Relaxed crystal structures

KBaBiWO6 (R3), relaxed in r2SCAN:
{"group": "R3", "cell": {"a": 6.01, "c": 14.667}, "sites": [["Bi", "3a", 0, 0, 0.009], ["W", "3a", 0, 0, 0.5134], ["K", "3a", 0, 0, 0.2615], ["Ba", "3a", 0, 0, 0.7599], ["O", "9b", 0.2273, 0.3687, 0.1098], ["O", "9b", 0.7847, 0.6336, 0.9281]]}

TlBaBiWO6 (R3), relaxed in r2SCAN:
{"group": "R3", "cell": {"a": 6.027, "c": 14.921}, "sites": [["Bi", "3a", 0, 0, 0.009], ["W", "3a", 0, 0, 0.5169], ["Tl", "3a", 0, 0, 0.2616], ["Ba", "3a", 0, 0, 0.7606], ["O", "9b", 0.2238, 0.368, 0.1176], ["O", "9b", 0.7929, 0.6338, 0.9338]]}

BiWSbO6 (Pca21), relaxed in r2SCAN:
{"group": "Pca2_1", "cell": {"a": 5.475, "b": 16.347, "c": 5.587}, "sites": [["Bi", "4a", 0.5218, 0.4228, 0.9761], ["Sb", "4a", 0.4799, 0.0744, 0.9245], ["W", "4a", 0.0023, 0.2489, 0.0231], ["O", "4a", 0.0417, 0.1371, 0.0987], ["O", "4a", 0.2743, 1.0021, 0.2744], ["O", "4a", 0.2365, 0.4997, 0.2688], ["O", "4a", 0.7218, 0.2366, 0.2958], ["O", "4a", 0.2293, 0.2615, 0.3428], ["O", "4a", 0.556, 0.3589, 0.5906]]}

BaBiInWO6 (P21/m), relaxed in r2SCAN:
{"group": "P2_1/m", "cell": {"a": 6.227, "b": 6.052, "c": 8.432, "beta": 98.77}, "sites": [["In", "2e", 0.2057, 0.25, -0.0255], ["Ba", "2e", 0.2359, 0.25, 0.5038], ["Bi", "2e", 0.7365, 0.25, 0.2161], ["W", "2e", 0.7712, 0.25, 0.7226], ["O", "2e", 0.8404, 0.25, 0.9514], ["O", "2e", 0.7988, 0.25, 0.4991], ["O", "4f", -0.0358, 0.5218, 0.2592], ["O", "4f", 0.423, 0.5272, 0.2993]]}

NaBaBiWO6 (P21/m), relaxed in r2SCAN:
{"group": "P2_1/m", "cell": {"a": 6.094, "b": 5.816, "c": 8.923, "beta": 98.12}, "sites": [["Na", "2e", 0.1757, 0.25, 0.1049], ["Ba", "2e", 0.2578, 0.25, 0.5069], ["Bi", "2e", 0.7109, 0.25, 0.2542], ["W", "2e", 0.8024, 0.25, 0.7457], ["O", "2e", 0.8588, 0.25, 0.9463], ["O", "2e", 0.737, 0.25, 0.4881], ["O", "4f", -0.0179, 0.5165, 0.2881], ["O", "4f", 0.4146, 0.5165, 0.2768]]}

BiGaWO6 (P31c), relaxed in r2SCAN:
{"group": "P31c", "cell": {"a": 5.16, "c": 10.119}, "sites": [["Bi", "2a", 0, 0, 0.013], ["Ga", "2b", "1/3", "2/3", 0.2287], ["W", "2b", "1/3", "2/3", 0.7556], ["O", "6c", 0.3689, 0.0101, 0.1328], ["O", "6c", 0.6181, 0.9968, 0.8448]]}

BiAlWO6 (P31c), relaxed in r2SCAN:
{"group": "P31c", "cell": {"a": 5.067, "c": 10.123}, "sites": [["Bi", "2a", 0, 0, 0.011], ["Al", "2b", "1/3", "2/3", 0.2312], ["W", "2b", "1/3", "2/3", 0.7519], ["O", "6c", 0.3677, -0.0011, 0.1331], ["O", "6c", 0.6221, 0.0057, 0.8411]]}

BiAlWO6 (P3), relaxed in r2SCAN:
{"group": "P3", "cell": {"a": 5.067, "c": 5.068}, "sites": [["Bi", "1a", 0, 0, 0.022], ["Al", "1b", "1/3", "2/3", 0.4594], ["W", "1c", "2/3", "1/3", 0.5037], ["O", "3d", 0.368, -0.0003, 0.2648], ["O", "3d", 0.0061, 0.6224, 0.6803]]}

BiRhWO6 (P3), relaxed in r2SCAN:
{"group": "P3", "cell": {"a": 5.192, "c": 5.035}, "sites": [["Bi", "1a", 0, 0, 0.022], ["Rh", "1b", "1/3", "2/3", 0.4933], ["W", "1c", "2/3", "1/3", 0.5113], ["O", "3d", 0.3711, 0.0168, 0.2797], ["O", "3d", -0.0146, 0.627, 0.7111]]}

BiAlWO6 (Pna21), relaxed in r2SCAN:
{"group": "Pna2_1", "cell": {"a": 10.773, "b": 5.291, "c": 7.363}, "sites": [["Bi", "4a", 0.0349, 0.5614, 0.265], ["W", "4a", 0.1499, 0.0513, 1.0151], ["Al", "4a", 0.1326, 0.044, 0.5181], ["O", "4a", 0.9783, 0.2304, 0.0484], ["O", "4a", 0.9779, 0.2252, 0.4792], ["O", "4a", 0.2236, 0.3557, 0.065], ["O", "4a", 0.2201, 0.3484, 0.4628], ["O", "4a", 0.142, 0.9603, 0.2632], ["O", "4a", 0.876, 0.8472, 0.2635]]}

BiAlWO6 (P21/c), relaxed in r2SCAN:
{"group": "P2_1/c", "cell": {"a": 5.079, "b": 14.824, "c": 5.761, "beta": 88.49}, "sites": [["Bi", "4e", 0.7725, 0.0041, 0.223], ["W", "4e", 0.3157, 0.177, 0.3324], ["Al", "4e", 0.806, 0.1617, 0.6845], ["O", "4e", 0.3906, 0.1028, 0.1019], ["O", "4e", 0.8898, 0.0752, 0.8911], ["O", "4e", 0.0073, 0.1047, 0.4394], ["O", "4e", 0.5058, 0.1111, 0.5619], ["O", "4e", 0.1082, 0.2611, 0.1685], ["O", "4e", 0.6065, 0.248, 0.8336]]}
